Relaxed surfaces of BiBaSr2I3 (P4/mmm)

Miller indices refer to the conventional cell with roughly a = 6.8 Å, c = 6.9 Å. A slab's termination, or an adsorbate's site, needn't be the most stable one. Unless it was free, the lattice is the bulk crystal's, which may come from another functional.

A (001) slab (2 Ba, 2 Bi, 6 I and 4 Sr atoms), relaxed in r2SCAN with the first 7 atoms held:
14
Lattice="6.825 0 0 0 6.825 0 0 0 26.1791" pbc="T T F"
Ba 0 0 11.36
I 3.412 0 11.36
I 0 3.412 11.36
Bi 0 0 14.819
Sr 3.412 0 14.819
Sr 0 3.412 14.819
I 3.412 3.412 14.819
I 3.412 3.412 7.65
Bi 0 0 7.841
Sr 3.412 0 7.999
Sr 0 3.412 7.999
Ba 0 0 18.185
I 3.412 0 18.192
I 0 3.412 18.192

A (001) slab (4 Ba, 4 Bi, 12 I and 8 Sr atoms), relaxed in r2SCAN:
28
Lattice="6.825 0 0 0 13.65 0 0 0 29.6388" pbc="T T F"
I 3.412 0.429 7.841
I 0 10.119 7.91
Ba 0 13.373 7.898
Sr 3.412 0.022 11.232
Bi 0 0.053 11.233
Sr 0 10.099 11.167
I 3.412 3.432 11.408
Bi 0 6.749 11.382
I 3.412 10.246 11.359
Sr 0 3.472 11.643
Sr 3.412 6.838 11.564
I 3.412 0.047 14.671
I 0 10.219 14.664
Ba 0 13.63 14.772
Ba 0 6.805 14.867
I 0 3.394 14.975
I 3.412 6.872 14.968
Sr 0 10.297 17.995
Sr 3.412 0.013 18.075
I 3.412 10.257 18.231
I 3.412 3.421 18.28
Bi 0 13.574 18.256
Sr 3.412 6.847 18.407
Bi 0 6.878 18.406
Sr 0 3.274 18.472
I 0 3.294 21.729
Ba 0 6.548 21.741
I 3.412 7.254 21.798

A (100) slab (2 Ba, 2 Bi, 6 I and 4 Sr atoms), relaxed in r2SCAN with the first 7 atoms held:
14
Lattice="6.825 0 0 0 6.9194 0 0 0 26.0375" pbc="T T F"
Sr 0 0 11.312
I 3.412 0 11.312
I 0 3.46 11.312
Bi 0 0 14.725
Sr 3.412 0 14.725
Ba 0 3.46 14.725
I 3.412 3.46 14.725
I 3.412 3.46 7.269
Ba 0 3.46 7.867
Bi 0 0 7.96
Sr 3.412 0 8.01
Sr 0 0 17.937
I 3.412 0 18.064
I 0 3.46 18.241

A (210) slab (4 Ba, 4 Bi, 12 I and 8 Sr atoms), relaxed in r2SCAN with the first 14 atoms held:
28
Lattice="6.9194 0 0 0 15.2611 0 0 0 29.535" pbc="T T F"
Sr 0 0 12.478
I 3.46 0 12.478
I 0 7.631 12.478
Sr 0 4.578 14.004
I 3.46 4.578 14.004
Bi 0 12.209 14.004
Ba 3.46 12.209 14.004
I 0 1.526 15.531
Sr 0 9.157 15.531
I 3.46 9.157 15.531
Bi 0 6.104 17.057
Ba 3.46 6.104 17.057
Sr 0 13.735 17.057
I 3.46 13.735 17.057
I 3.46 1.571 7.698
Sr 0 1.277 8.351
I 0 13.551 9.492
Ba 3.46 3.098 10.893
I 3.46 10.584 10.874
Bi 0 2.992 10.986
Sr 0 10.651 11.199
Sr 0 3.11 18.435
I 0 10.738 18.566
I 3.46 3.346 19.163
Bi 0 0.131 20.029
Ba 3.46 0.049 20.122
Sr 0 12.467 21.221
I 3.46 12.3 21.943

A (102) slab (4 Ba, 4 Bi, 12 I and 8 Sr atoms), relaxed in r2SCAN with the first 14 atoms held:
28
Lattice="6.825 0 0 0 15.3036 0 0 0 29.6864" pbc="T T F"
Sr 0 6.172 12.529
I 3.412 6.172 12.529
I 0 13.824 12.529
Bi 0 3.129 14.072
Sr 3.412 3.129 14.072
Ba 0 10.78 14.072
I 3.412 10.78 14.072
Sr 0 0.085 15.615
I 3.412 0.085 15.615
I 0 7.737 15.615
Ba 0 4.693 17.158
I 3.412 4.693 17.158
Bi 0 12.345 17.158
Sr 3.412 12.345 17.158
Bi 0 15.019 7.964
Sr 3.412 15.036 8.121
I 3.412 11.893 9.196
Sr 0 12.147 9.555
I 3.412 1.999 10.747
Ba 0 1.466 10.85
Bi 0 9.08 10.977
Sr 3.412 9.198 11.134
I 3.412 9.243 18.465
I 0 1.575 18.606
Sr 0 9.529 18.625
I 3.412 13.961 20.091
Ba 0 13.761 20.257
I 0 10.634 21.588
